Relaxed surfaces of BiSe2Cu (P3m1)

Miller indices refer to the conventional cell with roughly a = 4.1 Å, c = 6.6 Å. A slab's termination, or an adsorbate's site, needn't be the most stable one. Unless it was free, the lattice is the bulk crystal's, which may come from another functional.

A (0001) slab (2 Bi, 2 Cu and 4 Se atoms), relaxed in r2SCAN+rVV10 with the first 4 atoms held:
8
Lattice="4.106 0 0 -2.053 3.5559 0 0 0 25.2618" pbc="T T F"
Bi 0 0 9.831
Se 0 2.371 11.423
Cu 0 2.371 13.839
Se 2.053 1.185 14.467
Se 2.053 1.185 7.63
Cu 0 2.371 7.738
Bi 0 0 16.525
Se 0 2.371 18.074

A (11-20) slab (7 Bi, 7 Cu and 14 Se atoms), relaxed in r2SCAN+rVV10:
28
Lattice="6.6088 0 0 0 7.1118 0 0 0 26.778" pbc="T T F"
Se 1.528 4.712 7.084
Se 4.715 2.497 7.183
Bi 0.003 6.933 7.403
Cu 3.637 4.39 8.064
Bi 6.529 3.465 9.012
Se 1.607 1.141 9.173
Cu 4.029 1.441 9.192
Se 4.729 6.091 9.326
Se 4.716 2.405 11.335
Se 1.68 4.771 11.281
Bi 0.152 0.007 11.406
Cu 4.04 4.709 11.45
Se 1.746 1.244 13.389
Cu 4.155 1.263 13.389
Bi 0.202 3.631 13.389
Se 4.793 5.991 13.389
Cu 4.04 4.709 15.328
Bi 0.152 0.007 15.372
Se 4.716 2.405 15.443
Se 1.68 4.771 15.497
Se 4.729 6.091 17.452
Se 1.607 1.141 17.605
Cu 4.029 1.441 17.586
Bi 6.529 3.465 17.766
Cu 3.637 4.39 18.714
Bi 0.003 6.933 19.374
Se 4.715 2.497 19.594
Se 1.528 4.712 19.694

A (01-13) slab (7 Bi, 7 Cu and 14 Se atoms), relaxed in r2SCAN+rVV10 with the first 9 atoms held:
28
Lattice="4.106 0 0 -2.053 12.5489 0 0 0 27.478" pbc="T T F"
Bi 0 6.059 11.704
Cu 0 2.674 12.667
Se 2.053 4.012 12.757
Se 0 10.928 12.848
Bi 2.053 9.082 13.577
Cu 2.053 5.697 14.54
Se 0 7.035 14.63
Se 0 1.402 14.721
Bi 0 12.104 15.45
Se 2.053 1.954 7.267
Bi 0 0.17 8.121
Se 0 10.488 8.765
Se 0 4.969 9.085
Bi 2.053 3.171 9.779
Cu 2.053 9.994 9.806
Cu 0 11.968 10.645
Se 0 0.957 10.808
Se 2.053 7.924 10.977
Cu 0 8.639 16.485
Se 2.053 9.985 16.501
Se 2.053 4.482 16.653
Bi 0 2.601 17.526
Cu 2.053 11.954 17.849
Se 2.053 0.316 18.576
Se 0 7.595 18.621
Bi 2.053 5.82 19.09
Cu 2.053 2.404 19.699
Se 0 3.504 20.235

A (01-12) slab (6 Bi, 6 Cu and 12 Se atoms), relaxed in r2SCAN+rVV10 with the first 8 atoms held:
24
Lattice="4.106 0 0 0 9.7085 0 0 0 27.5605" pbc="T T F"
Se 2.053 7.179 12.071
Bi 0 5.227 12.43
Cu 0 1.72 12.722
Se 2.053 3.016 13.069
Se 0 0.075 14.492
Bi 2.053 7.832 14.851
Cu 2.053 4.324 15.143
Se 0 5.62 15.489
Se 2.053 2.05 7.287
Bi 0 0.136 7.726
Se 2.053 7.523 7.936
Cu 0 6.889 8.909
Se 0 4.614 9.634
Bi 2.053 2.683 10.021
Cu 2.053 8.55 10.086
Se 0 0.381 10.531
Se 2.053 2.73 16.982
Bi 0 0.706 17.447
Cu 0 6.79 17.642
Se 2.053 8.117 17.856
Se 0 5.372 19.535
Cu 2.053 0.072 19.588
Bi 2.053 3.53 19.624
Se 0 1.03 20.298
